Relaxed surfaces of CuPd5Se8 (F-43m)

Miller indices refer to the conventional cell with roughly a = 10.6 Å. A slab's termination, or an adsorbate's site, needn't be the most stable one. Unless it was free, the lattice is the bulk crystal's, which may come from another functional.

A (100) slab (4 Cu, 20 Pd and 32 Se atoms), relaxed in r2SCAN with the first 26 atoms held:
56
Lattice="7.428 0 0 0 14.8559 0 0 0 24.7847" pbc="T T F"
Se 1.743 3.714 10.999
Se 5.685 3.714 10.999
Se 1.743 11.142 10.999
Se 5.685 11.142 10.999
Pd 0 1.856 11.08
Pd 0 5.572 11.08
Pd 0 9.284 11.08
Pd 0 13 11.08
Se 1.701 0 11.19
Se 5.727 0 11.19
Se 1.701 7.428 11.19
Se 5.727 7.428 11.19
Cu 3.714 3.714 12.392
Cu 3.714 11.142 12.392
Se 0 1.701 13.595
Se 0 5.727 13.595
Se 0 9.129 13.595
Se 0 13.155 13.595
Pd 1.856 0 13.704
Pd 5.572 0 13.704
Pd 1.856 7.428 13.704
Pd 5.572 7.428 13.704
Se 3.714 1.743 13.786
Se 3.714 5.685 13.786
Se 3.714 9.171 13.786
Se 3.714 13.113 13.786
Se 0 2.109 8.194
Se 0 12.747 8.194
Se 3.714 2.074 8.291
Se 3.714 5.364 8.337
Se 3.714 9.492 8.337
Se 3.714 12.782 8.291
Pd 1.888 3.729 8.535
Pd 5.54 3.729 8.535
Se 0 5.404 8.542
Se 0 9.452 8.542
Pd 1.888 11.127 8.535
Pd 5.54 11.127 8.535
Cu 0 0 9.122
Pd 3.714 0 9.661
Pd 3.714 7.428 9.691
Pd 0 3.694 15.11
Pd 0 11.162 15.11
Cu 0 0 15.657
Pd 3.714 5.569 16.24
Pd 3.714 9.287 16.24
Pd 3.714 1.919 16.255
Se 2.036 7.428 16.257
Se 5.392 7.428 16.257
Pd 3.714 12.937 16.255
Se 2.069 3.734 16.469
Se 5.359 3.734 16.469
Se 2.069 11.122 16.469
Se 5.359 11.122 16.469
Se 2.101 0 16.561
Se 5.327 0 16.561

A (100) slab (4 Cu, 20 Pd and 32 Se atoms), relaxed in r2SCAN with the first 29 atoms held:
56
Lattice="7.428 0 0 0 14.8559 0 0 0 24.7847" pbc="T T F"
Se 0 2.109 6.944
Se 0 12.747 6.944
Se 3.714 2.074 7.041
Se 3.714 12.782 7.041
Se 3.714 5.364 7.087
Se 3.714 9.492 7.087
Pd 1.888 3.729 7.285
Pd 5.54 3.729 7.285
Se 0 5.404 7.292
Se 0 9.452 7.292
Pd 1.888 11.127 7.285
Pd 5.54 11.127 7.285
Cu 0 0 7.872
Pd 3.714 0 8.411
Pd 3.714 7.428 8.441
Se 1.743 3.714 9.749
Se 5.685 3.714 9.749
Se 1.743 11.142 9.749
Se 5.685 11.142 9.749
Pd 0 1.856 9.83
Pd 0 5.572 9.83
Pd 0 9.284 9.83
Pd 0 13 9.83
Se 1.701 0 9.94
Se 5.727 0 9.94
Se 1.701 7.428 9.94
Se 5.727 7.428 9.94
Cu 3.714 3.714 11.142
Cu 3.714 11.142 11.142
Se 3.714 1.756 12.429
Se 0 5.727 12.402
Se 3.714 5.693 12.409
Se 0 9.129 12.402
Se 3.714 9.163 12.409
Se 3.714 13.1 12.429
Pd 1.9 0 12.501
Pd 5.528 0 12.501
Se 0 1.752 12.462
Pd 1.872 7.428 12.452
Pd 5.556 7.428 12.452
Se 0 13.104 12.462
Pd 0 3.731 13.926
Pd 0 11.125 13.926
Cu 0 0 14.387
Pd 3.714 1.924 14.931
Pd 3.714 5.574 14.913
Pd 3.714 9.282 14.913
Pd 3.714 12.931 14.931
Se 2.05 7.428 14.978
Se 5.378 7.428 14.978
Se 2.09 3.744 15.218
Se 5.338 3.744 15.218
Se 2.09 11.112 15.218
Se 5.338 11.112 15.218
Se 2.116 0 15.262
Se 5.312 0 15.262

A (100) slab with O2H added as an adsorbate (4 Cu, 1 H, 2 O, 20 Pd and 32 Se atoms), relaxed in r2SCAN with the first 29 atoms held:
59
Lattice="7.428 0 0 0 14.8559 0 0 0 24.7847" pbc="T T F"
Se 2.101 0 6.974
Se 5.327 0 6.974
Se 2.069 3.734 7.065
Se 5.359 3.734 7.065
Se 2.069 11.122 7.065
Se 5.359 11.122 7.065
Pd 3.714 1.919 7.28
Pd 3.714 5.569 7.295
Se 2.036 7.428 7.278
Se 5.392 7.428 7.278
Pd 3.714 9.287 7.295
Pd 3.714 12.937 7.28
Cu 0 0 7.878
Pd 0 3.694 8.424
Pd 0 11.162 8.424
Se 3.714 1.743 9.749
Se 3.714 5.685 9.749
Se 3.714 9.171 9.749
Se 3.714 13.113 9.749
Pd 1.856 0 9.83
Pd 5.572 0 9.83
Pd 1.856 7.428 9.83
Pd 5.572 7.428 9.83
Se 0 1.701 9.94
Se 0 5.727 9.94
Se 0 9.129 9.94
Se 0 13.155 9.94
Cu 3.714 3.714 11.142
Cu 3.714 11.142 11.142
Se 5.686 0 12.373
Se 1.74 3.729 12.422
Se 5.673 3.724 12.412
Pd 7.416 5.571 12.43
Se 1.713 7.428 12.363
Se 5.694 7.427 12.357
Pd 7.414 9.285 12.431
Se 1.74 11.124 12.424
Se 5.671 11.132 12.418
Pd 0.001 1.917 12.542
Pd 0.002 12.935 12.542
Se 1.72 14.85 12.936
Pd 3.71 7.429 13.815
Pd 3.661 14.842 14.423
Cu 7.333 0.003 14.583
Pd 5.511 3.863 14.942
Se 7.382 5.531 14.936
Se 7.375 9.323 14.938
Pd 1.866 10.937 14.939
Pd 5.508 10.998 14.946
Pd 1.867 3.925 14.951
Se 0.023 2.312 15.191
Se 0.022 12.546 15.178
Se 3.712 5.476 15.317
Se 3.709 9.383 15.316
Se 3.638 2.302 15.376
Se 3.635 12.546 15.391
O 5.543 14.851 15.4
O 5.537 14.825 16.831
H 5.363 0.903 17.039

A (100) slab with O2H added as an adsorbate (4 Cu, 1 H, 2 O, 20 Pd and 32 Se atoms), relaxed in r2SCAN with the first 29 atoms held:
59
Lattice="7.428 0 0 0 14.8559 0 0 0 24.7847" pbc="T T F"
Se 0 2.109 6.944
Se 0 12.747 6.944
Se 3.714 2.074 7.041
Se 3.714 12.782 7.041
Se 3.714 5.364 7.087
Se 3.714 9.492 7.087
Pd 1.888 3.729 7.285
Pd 5.54 3.729 7.285
Se 0 5.404 7.292
Se 0 9.452 7.292
Pd 1.888 11.127 7.285
Pd 5.54 11.127 7.285
Cu 0 0 7.872
Pd 3.714 0 8.411
Pd 3.714 7.428 8.441
Se 1.743 3.714 9.749
Se 5.685 3.714 9.749
Se 1.743 11.142 9.749
Se 5.685 11.142 9.749
Pd 0 1.856 9.83
Pd 0 5.572 9.83
Pd 0 9.284 9.83
Pd 0 13 9.83
Se 1.701 0 9.94
Se 5.727 0 9.94
Se 1.701 7.428 9.94
Se 5.727 7.428 9.94
Cu 3.714 3.714 11.142
Cu 3.714 11.142 11.142
Se 3.714 1.743 12.427
Se 7.426 5.745 12.389
Pd 1.873 7.434 12.442
Se 7.426 9.134 12.396
Se 3.714 9.163 12.414
Se 3.715 13.088 12.443
Se 0.004 1.708 12.454
Se 3.707 5.687 12.51
Pd 5.551 7.432 12.451
Se 0 13.08 12.465
Pd 1.902 14.843 12.514
Pd 5.527 14.843 12.514
Pd 0.01 3.713 13.846
Pd 0.001 11.115 13.948
Cu 0.005 14.684 14.404
Pd 3.715 1.865 14.897
Se 2.041 7.397 14.946
Pd 3.717 9.239 14.916
Pd 3.714 12.886 14.949
Pd 3.724 5.519 15.004
Se 5.401 7.406 14.961
Se 5.375 3.647 15.152
Se 2.057 3.653 15.189
Se 2.093 11.068 15.234
Se 5.338 11.07 15.236
Se 2.113 14.799 15.293
Se 5.318 14.799 15.279
O 3.869 5.516 17.043
O 2.914 6.35 17.639
H 2.178 5.741 17.813

A (100) slab with O2H added as an adsorbate (4 Cu, 1 H, 2 O, 20 Pd and 32 Se atoms), relaxed in r2SCAN with the first 29 atoms held:
59
Lattice="7.428 0 0 0 14.8559 0 0 0 24.7847" pbc="T T F"
Se 0 2.109 6.944
Se 0 12.747 6.944
Se 3.714 2.074 7.041
Se 3.714 12.782 7.041
Se 3.714 5.364 7.087
Se 3.714 9.492 7.087
Pd 1.888 3.729 7.285
Pd 5.54 3.729 7.285
Se 0 5.404 7.292
Se 0 9.452 7.292
Pd 1.888 11.127 7.285
Pd 5.54 11.127 7.285
Cu 0 0 7.872
Pd 3.714 0 8.411
Pd 3.714 7.428 8.441
Se 1.743 3.714 9.749
Se 5.685 3.714 9.749
Se 1.743 11.142 9.749
Se 5.685 11.142 9.749
Pd 0 1.856 9.83
Pd 0 5.572 9.83
Pd 0 9.284 9.83
Pd 0 13 9.83
Se 1.701 0 9.94
Se 5.727 0 9.94
Se 1.701 7.428 9.94
Se 5.727 7.428 9.94
Cu 3.714 3.714 11.142
Cu 3.714 11.142 11.142
Pd 5.557 0 12.449
Se 3.696 1.741 12.443
Se 7.418 1.729 12.415
Se 3.705 5.693 12.41
Se 7.417 5.722 12.4
Se 7.42 9.141 12.404
Se 3.704 9.164 12.414
Se 3.698 13.115 12.433
Se 7.424 13.122 12.406
Pd 1.861 7.429 12.453
Pd 5.547 7.43 12.451
Pd 1.838 14.851 12.486
Pd 7.395 3.691 13.907
Pd 0 11.176 13.915
Pd 3.686 5.566 14.913
Pd 3.695 9.284 14.921
Se 5.345 14.846 14.95
Pd 3.672 1.929 14.985
Se 2.037 7.43 14.978
Se 5.354 7.421 14.974
Pd 3.702 12.941 14.973
Se 1.999 14.834 15.042
Se 2.047 3.744 15.237
Se 5.303 3.724 15.22
Se 5.328 11.117 15.217
Se 2.08 11.122 15.26
Cu 7.395 14.366 15.994
H 5.484 12.374 17.502
O 6.827 13.676 17.58
O 5.502 13.295 17.822

A (100) slab (4 Cu, 20 Pd and 32 Se atoms), relaxed in r2SCAN with the first 29 atoms held:
56
Lattice="7.428 0 0 0 14.8559 0 0 0 24.7847" pbc="T T F"
Se 2.101 0 6.974
Se 5.327 0 6.974
Se 2.069 3.734 7.065
Se 5.359 3.734 7.065
Se 2.069 11.122 7.065
Se 5.359 11.122 7.065
Pd 3.714 1.919 7.28
Pd 3.714 5.569 7.295
Se 2.036 7.428 7.278
Se 5.392 7.428 7.278
Pd 3.714 9.287 7.295
Pd 3.714 12.937 7.28
Cu 0 0 7.878
Pd 0 3.694 8.424
Pd 0 11.162 8.424
Se 3.714 1.743 9.749
Se 3.714 5.685 9.749
Se 3.714 9.171 9.749
Se 3.714 13.113 9.749
Pd 1.856 0 9.83
Pd 5.572 0 9.83
Pd 1.856 7.428 9.83
Pd 5.572 7.428 9.83
Se 0 1.701 9.94
Se 0 5.727 9.94
Se 0 9.129 9.94
Se 0 13.155 9.94
Cu 3.714 3.714 11.142
Cu 3.714 11.142 11.142
Se 1.743 3.704 12.42
Se 5.685 3.704 12.42
Pd 0 5.548 12.443
Se 1.705 7.428 12.384
Se 5.724 7.428 12.384
Pd 0 9.307 12.443
Se 1.743 11.151 12.419
Se 5.685 11.151 12.419
Se 1.744 0 12.508
Se 5.685 0 12.508
Pd 0 1.885 12.511
Pd 0 12.971 12.512
Pd 3.714 7.428 13.841
Pd 3.713 -0.001 14.019
Cu 0.008 0.002 14.427
Pd 1.886 3.742 14.924
Pd 5.542 3.742 14.924
Pd 1.887 11.112 14.925
Pd 5.542 11.112 14.924
Se 0 5.402 14.956
Se 0 9.452 14.956
Se 3.714 5.36 15.173
Se 3.715 9.495 15.176
Se 0.001 2.14 15.309
Se 3.714 2.119 15.269
Se 0.001 12.716 15.299
Se 3.715 12.735 15.269
